Relaxed surfaces of PbBi2Te4 (C2/c)

Miller indices refer to the conventional cell with roughly a = 15.4 Å, b = 8.9 Å, c = 7.7 Å, beta = 109.5°. A slab's termination, or an adsorbate's site, needn't be the most stable one. Unless it was free, the lattice is the bulk crystal's, which may come from another functional.

A (100) slab (8 Bi, 4 Pb and 16 Te atoms), relaxed in r2SCAN+rVV10:
28
Lattice="7.8094 0 0 0 8.8401 0 0 0 29.1653" pbc="T T F"
Pb 1.888 1.092 7.526
Te 4.485 1.126 9.039
Te 0.628 3.338 9.094
Te 4.516 5.467 9.117
Te 0.636 7.689 9.085
Bi 3.334 7.716 10.743
Bi 7.358 1.041 10.939
Bi 3.115 3.339 10.887
Bi 6.821 5.503 11.094
Te 1.908 1.02 12.744
Te 5.747 3.226 12.749
Te 1.856 5.566 12.703
Te 5.775 7.796 12.717
Pb 0.684 3.288 14.536
Pb 4.371 5.552 14.63
Te 7.089 1.044 16.449
Te 7.117 5.614 16.416
Te 3.147 7.82 16.422
Te 3.198 3.274 16.463
Bi 6.043 3.337 18.071
Bi 5.506 7.799 18.226
Bi 1.94 5.501 18.278
Bi 1.72 1.124 18.422
Te 0.538 3.373 20.049
Te 4.418 1.152 20.081
Te 4.426 5.502 20.071
Te 0.57 7.714 20.126
Pb 3.166 7.748 21.639

A (100) slab (8 Bi, 4 Pb and 16 Te atoms), relaxed in r2SCAN+rVV10 with the first 14 atoms held:
28
Lattice="7.8094 0 0 0 8.8401 0 0 0 27.3093" pbc="T T F"
Te 4.677 1.061 10.87
Te 0.705 3.248 10.864
Te 4.609 5.592 10.864
Te 0.773 7.779 10.87
Pb 3.33 3.315 12.727
Pb 7.234 5.525 12.727
Te 1.982 1.061 14.583
Te 5.955 3.248 14.59
Te 2.05 5.592 14.59
Te 5.887 7.779 14.583
Bi 0.916 3.351 16.322
Bi 4.821 5.489 16.322
Bi 4.366 1.069 16.484
Bi 0.461 7.771 16.484
Te 3.377 3.326 7.225
Te 7.281 5.514 7.225
Te 7.306 1.164 7.262
Te 3.401 7.676 7.262
Bi 2.245 1.067 8.861
Bi 6.149 7.773 8.861
Bi 5.838 3.285 8.957
Bi 1.933 5.555 8.957
Te 3.254 3.305 18.378
Te 7.159 5.535 18.378
Te 7.167 1.151 18.47
Te 3.263 7.689 18.47
Pb 1.988 1.146 19.985
Pb 5.893 7.694 19.985

A (20-1) slab (8 Bi, 4 Pb and 16 Te atoms), relaxed in r2SCAN+rVV10:
28
Lattice="8.8401 0 0 -4.42 9.0533 0 0 0 24.2487" pbc="T T F"
Te 3.288 5.692 7.288
Te 3.263 1.132 7.418
Te 7.771 1.091 7.409
Te -1.026 5.669 7.394
Pb 5.601 3.424 7.502
Bi -3.168 7.621 7.579
Bi 1.001 8.054 7.643
Bi 7.758 1.011 10.338
Pb 3.217 5.627 10.29
Bi 3.269 1.364 10.513
Te 5.591 3.409 10.544
Te -3.246 7.896 10.523
Te 1.012 3.379 10.574
Te 1.034 7.968 10.568
Te 3.408 1.118 13.675
Te 7.669 1.088 13.704
Bi 1.151 3.133 13.735
Te -1.034 5.582 13.68
Te 3.246 5.654 13.725
Bi 5.502 3.486 13.91
Pb -3.217 7.923 13.959
Bi -1.001 5.496 16.606
Pb 7.659 1.073 16.746
Bi 3.168 5.929 16.67
Te 1.157 3.365 16.83
Te 5.489 3.406 16.84
Te 1.026 7.881 16.855
Te -3.288 7.858 16.96

A (11-1) slab (8 Bi, 4 Pb and 16 Te atoms), relaxed in r2SCAN+rVV10:
28
Lattice="8.9435 0 0 2.3677 9.7925 0 0 0 26.0718" pbc="T T F"
Te 10.114 7.523 7.319
Bi 10.072 4.705 8.229
Te 5.548 1.235 8.642
Te 1.189 1.277 8.595
Pb 3.345 8.152 9.397
Bi 8.132 8.239 9.605
Te 3.366 4.817 10.139
Te 7.863 4.958 10.095
Bi 3.347 1.619 10.692
Pb 7.871 1.848 10.699
Te 5.777 8.511 11.691
Te 10.241 8.491 11.68
Bi 1.265 5.13 12.304
Te 5.549 2.487 12.984
Te 1.188 2.259 13.088
Bi 7.84 9.409 13.768
Te 3.328 6.028 14.38
Te 7.807 6.047 14.392
Pb 7.809 2.898 15.373
Bi 3.389 3.127 15.379
Te 5.738 9.721 15.933
Te 10.185 9.581 15.976
Bi 9.916 6.3 16.467
Pb 5.76 6.386 16.675
Te 1.189 3.511 17.429
Te 5.548 3.469 17.477
Bi 5.608 0.041 17.843
Te 7.934 7.015 18.753

A (40-1) slab (12 Bi, 6 Pb and 24 Te atoms), relaxed in r2SCAN+rVV10:
42
Lattice="8.8401 0 0 -4.42 15.015 0 0 0 27.8446" pbc="T T F"
Pb 7.772 1.567 7.475
Te -3.266 14.707 8.218
Te 1.123 14.727 8.23
Bi 3.451 12.856 9.405
Bi -1.182 12.38 9.477
Te 1.156 10.56 10.033
Te 5.485 10.571 10.039
Te 7.726 3.084 10.079
Te 3.379 3.085 10.156
Bi 5.494 1.013 10.938
Bi 1.156 1.266 11.016
Pb -1.127 8.579 11.165
Te 5.467 6.43 12.042
Te 1.156 6.468 11.995
Te -1.12 13.964 11.962
Te 3.406 14.027 12.055
Pb 1.216 11.853 12.826
Bi 3.276 4.249 13.049
Bi -1.032 4.677 13.027
Te 1.019 2.38 13.903
Te 5.566 2.352 13.944
Te 3.401 9.841 13.942
Te -1.146 9.869 13.9
Bi 5.452 7.544 14.818
Bi 1.144 7.972 14.795
Pb 3.204 0.368 15.019
Te -1.047 5.791 15.802
Te 3.264 5.753 15.85
Te -3.406 13.209 15.79
Te 1.12 13.272 15.883
Pb 5.547 3.642 16.68
Bi 3.264 10.955 16.829
Bi -1.074 11.208 16.907
Te 1.041 9.136 17.689
Te 7.775 1.65 17.806
Te 3.264 1.66 17.811
Te 5.534 9.137 17.766
Bi -3.451 14.38 18.439
Bi 1.182 14.856 18.368
Te -1.123 12.509 19.614
Te 3.266 12.529 19.626
Pb 5.488 10.654 20.37

A (221) slab (16 Bi, 8 Pb and 32 Te atoms), relaxed in r2SCAN+rVV10:
56
Lattice="8.9435 0 0 -0.0446 17.9469 0 0 0 24.2748" pbc="T T F"
Te 4.457 11.116 7.232
Te 4.49 2.152 7.302
Te 4.437 6.59 7.346
Te 8.863 6.639 7.434
Te 8.836 11.127 7.363
Te 8.845 15.611 7.402
Te 4.406 15.685 7.402
Te 8.896 2.12 7.475
Pb 2.28 8.986 7.524
Pb 2.304 13.429 7.497
Bi 6.493 13.666 7.533
Bi 6.674 0.027 7.586
Bi 6.534 8.814 7.634
Bi 6.737 4.212 7.687
Pb 4.313 2.117 10.301
Bi 8.839 11.264 10.316
Pb 4.36 6.569 10.364
Bi 8.901 6.779 10.379
Te 6.583 13.363 10.474
Bi -0.036 15.444 10.509
Te 6.589 17.774 10.528
Bi -0.006 1.929 10.568
Te 6.689 4.339 10.64
Te 2.074 4.385 10.594
Te 2.153 8.936 10.601
Te 6.614 8.909 10.57
Te 2.171 13.326 10.557
Te 2.12 17.763 10.555
Te 4.211 15.547 13.635
Bi 2.007 0.011 13.707
Te 4.311 2.113 13.747
Te 8.78 2.124 13.719
Te 8.729 6.56 13.718
Te 4.286 10.977 13.705
Te 8.747 10.951 13.674
Te 8.826 15.502 13.681
Bi 1.993 4.443 13.766
Te 4.317 6.523 13.801
Bi 1.999 13.107 13.896
Pb 6.54 13.317 13.911
Bi 2.061 8.623 13.958
Pb 6.587 17.769 13.974
Bi 4.366 11.072 16.64
Bi 4.163 15.674 16.588
Bi 4.271 1.912 16.689
Bi 4.407 6.221 16.742
Pb 8.596 6.457 16.778
Pb 8.62 10.901 16.751
Te 2.037 13.247 16.841
Te 2.004 17.767 16.8
Te 6.494 4.201 16.873
Te 2.055 4.275 16.873
Te 2.064 8.759 16.912
Te 6.463 13.297 16.929
Te 6.443 8.77 17.043
Te 6.41 17.735 16.973

A (111) slab (12 Bi, 6 Pb and 24 Te atoms), relaxed in r2SCAN+rVV10:
42
Lattice="8.9435 0 0 2.1622 11.5956 0 0 0 29.2422" pbc="T T F"
Te 6.652 0.008 7.296
Pb 2.008 9.532 8.043
Bi 6.785 9.333 8.189
Te 4.487 7.193 8.455
Te 8.895 7.325 8.485
Bi 6.549 5.009 9.461
Te 4.424 2.961 9.653
Te 8.908 2.988 9.755
Bi 6.684 1.015 10.084
Te 2.128 10.304 10.981
Te 6.643 10.279 10.959
Pb 4.357 8.021 11.357
Bi 8.882 8.247 11.563
Te 2.07 5.892 12.096
Te 6.67 5.918 12.263
Pb 4.355 3.628 12.74
Bi 8.865 3.483 12.811
Te 2.124 1.52 13.418
Te 6.634 1.503 13.378
Bi 2.096 10.972 14.28
Te 8.772 8.875 14.548
Te 4.335 8.9 14.694
Bi 2.068 6.802 14.962
Te 8.821 4.659 15.825
Te 4.311 4.676 15.864
Bi 2.079 2.696 16.432
Pb 6.59 2.55 16.503
Te 4.274 0.26 16.98
Te 8.874 0.286 17.146
Bi 4.225 9.527 17.68
Pb 8.75 9.753 17.885
Te 2.035 7.47 18.261
Te 6.463 7.496 18.283
Bi 4.261 5.163 19.158
Te 2.036 3.191 19.487
Te 6.52 3.217 19.589
Bi 4.395 1.17 19.781
Te 4.212 10.449 20.757
Te 8.62 10.581 20.787
Bi 6.322 8.441 21.053
Pb 2.155 8.242 21.2
Te 4.293 6.171 21.946
